Relaxed crystal structures

NaH3F4 (R-3), relaxed in r2SCAN+rVV10:
{"group": "R-3", "cell": {"a": 6.527, "c": 12.7}, "sites": [["Na", "6c", 0, 0, 0.3134], ["F", "6c", 0, 0, 0.1244], ["F", "18f", 0.3365, -0.0282, 0.073], ["H", "18f", 0.1949, -0.023, 0.0956]]}

NaH2F3 (P-1), relaxed in r2SCAN+rVV10:
{"group": "P-1", "cell": {"a": 3.441, "b": 7.43, "c": 5.242, "alpha": 107.54, "beta": 75.23, "gamma": 92.36}, "sites": [["Na", "1a", 0, 0, 0], ["Na", "1e", 0.5, 0.5, 0], ["F", "2i", 0.8722, 0.5445, 0.3007], ["F", "2i", 0.4494, 0.8334, 0.1292], ["F", "2i", 0.0892, 0.8268, 0.5584], ["H", "2i", 0.9361, 0.6634, 0.4354], ["H", "2i", 0.2924, 0.8443, 0.3372]]}

NaH2F3 (P-1), relaxed in r2SCAN+rVV10:
{"group": "P-1", "cell": {"a": 3.458, "b": 5.63, "c": 6.248, "alpha": 84.09, "beta": 89.49, "gamma": 100.09}, "sites": [["Na", "2i", 0.2797, 0.1111, 0.2409], ["F", "2i", 0.1816, 0.7898, -0.0015], ["F", "2i", 0.3959, 0.5169, 0.2497], ["F", "2i", 0.7213, 0.8569, 0.3897], ["H", "2i", 0.5915, 0.6935, 0.3369], ["H", "2i", 0.2579, 0.652, 0.1044]]}

NaH3F4 (P6322), relaxed in r2SCAN+rVV10:
{"group": "P6_322", "cell": {"a": 6.336, "c": 9.898}, "sites": [["Na", "2b", 0, 0, 0.25], ["Na", "2c", "1/3", "2/3", 0.25], ["F", "4f", "1/3", "2/3", 0.5741], ["F", "12i", 0.0206, 0.3302, 0.3535], ["H", "12i", 0.8731, 0.3305, 0.3876]]}

Na(HF)2F·H2O (C2221), relaxed in r2SCAN+rVV10:
{"group": "C222_1", "cell": {"a": 6.19, "b": 10.653, "c": 10.717}, "sites": [["Na", "4b", 0, -0.0553, 0.25], ["Na", "4b", 0, 0.2751, 0.25], ["O", "8c", 0.4259, 0.6086, 0.3902], ["F", "8c", 0.8267, 0.7904, 0.3589], ["F", "8c", 0.8088, 0.4223, 0.3574], ["F", "8c", 1.0028, 0.604, 0.3995], ["H", "8c", 0.9039, 0.7065, 0.3772], ["H", "8c", 0.8943, 0.5009, 0.3792], ["H", "8c", 0.2697, 0.6086, 0.4057], ["H", "8c", 0.4897, 0.6214, 0.4713]]}

Na(HF)2F·H2O (C2), relaxed in r2SCAN+rVV10:
{"group": "C2", "cell": {"a": 6.297, "b": 10.714, "c": 10.729, "beta": 103.13}, "sites": [["Na", "2a", 0, 0, 0], ["Na", "2a", 0, 0.3269, 0], ["Na", "2b", 0, 0.1193, 0.5], ["Na", "2b", 0, 0.7899, 0.5], ["O", "4c", 0.0302, 0.1654, 0.8562], ["O", "4c", 0.1362, 0.955, 0.6428], ["H", "4c", 0.0727, 0.1646, 0.2263], ["H", "4c", 0.1178, 0.9298, 0.7266], ["H", "4c", 0.0443, 0.7644, 0.8593], ["H", "4c", 0.0583, 0.563, 0.8777], ["H", "4c", 0.1461, 0.359, 0.6181], ["H", "4c", 0.151, 0.5619, 0.6306], ["H", "4c", 0.1747, 0.166, 0.8369], ["H", "4c", 0.2058, 0.4602, 0.3477], ["F", "4c", 0.0541, 0.465, 0.6416], ["F", "4c", 0.0543, 0.6643, 0.1632], ["F", "4c", 0.13, 0.8494, 0.8806], ["F", "4c", 0.1457, 0.4864, 0.9117], ["F", "4c", 0.2144, 0.2785, 0.5986], ["F", "4c", 0.2346, 0.6453, 0.6184]]}

Na(HF)2F·H2O (Cc), relaxed in r2SCAN+rVV10:
{"group": "Cc", "cell": {"a": 10.693, "b": 6.27, "c": 11.256, "beta": 113.08}, "sites": [["Na", "4a", 0, 0.0885, 0], ["Na", "4a", 0.1687, 0.4083, 0.4964], ["O", "4a", 0.2753, 0.4947, 0.8568], ["O", "4a", 0.3927, 0.3273, 0.6416], ["H", "4a", 0.177, 0.0132, 0.3534], ["H", "4a", 0.242, 0.4303, 0.2746], ["H", "4a", 0.2646, 0.3434, 0.8341], ["H", "4a", 0.2715, 0.1961, 0.1215], ["H", "4a", 0.3816, 0.0252, 0.3611], ["H", "4a", 0.3873, 0.1719, 0.6453], ["H", "4a", 0.4543, 0.3703, 0.7274], ["H", "4a", 0.4685, 0.1867, 0.1034], ["F", "4a", 0.0476, 0.2385, 0.5943], ["F", "4a", 0.103, 0.0858, 0.3817], ["F", "4a", 0.1899, 0.2887, 0.123], ["F", "4a", 0.262, 0.0694, 0.8201], ["F", "4a", 0.3628, 0.0876, 0.1109], ["F", "4a", 0.4737, 0.0964, 0.394]]}

Na(HF)2F·H2O (P-1), relaxed in r2SCAN+rVV10:
{"group": "P-1", "cell": {"a": 6.486, "b": 6.367, "c": 5.946, "alpha": 88.61, "beta": 57.3, "gamma": 119.88}, "sites": [["Na", "2i", 0.6015, 0.2958, 0.1029], ["O", "2i", 0.1711, 0.8508, 0.2665], ["F", "2i", 0.9108, 0.2925, 0.2033], ["F", "2i", 0.4572, 0.5808, 0.2165], ["F", "2i", 0.7083, 0.851, 0.3761], ["H", "2i", 0.8275, 0.1007, 0.2716], ["H", "2i", 0.5614, 0.6979, 0.2869], ["H", "2i", -0.0034, 0.8373, 0.3076], ["H", "2i", 0.0848, 0.7344, 0.4492]]}

Na(HF)2F·H2O (C2/m), relaxed in r2SCAN+rVV10:
{"group": "C2/m", "cell": {"a": 6.3, "b": 10.559, "c": 6.617, "beta": 115.93}, "sites": [["Na", "4g", 0, 0.3322, 0], ["O", "4i", 0.5027, 0, 0.2338], ["F", "4i", 0.1357, 0, 0.3464], ["F", "8j", 0.9019, 0.1796, 0.1895], ["H", "8j", 1.0038, 0.1045, 0.2616], ["H", "4i", 0.3681, 0, 0.2693], ["H", "4i", 0.6406, 0, 0.3792]]}
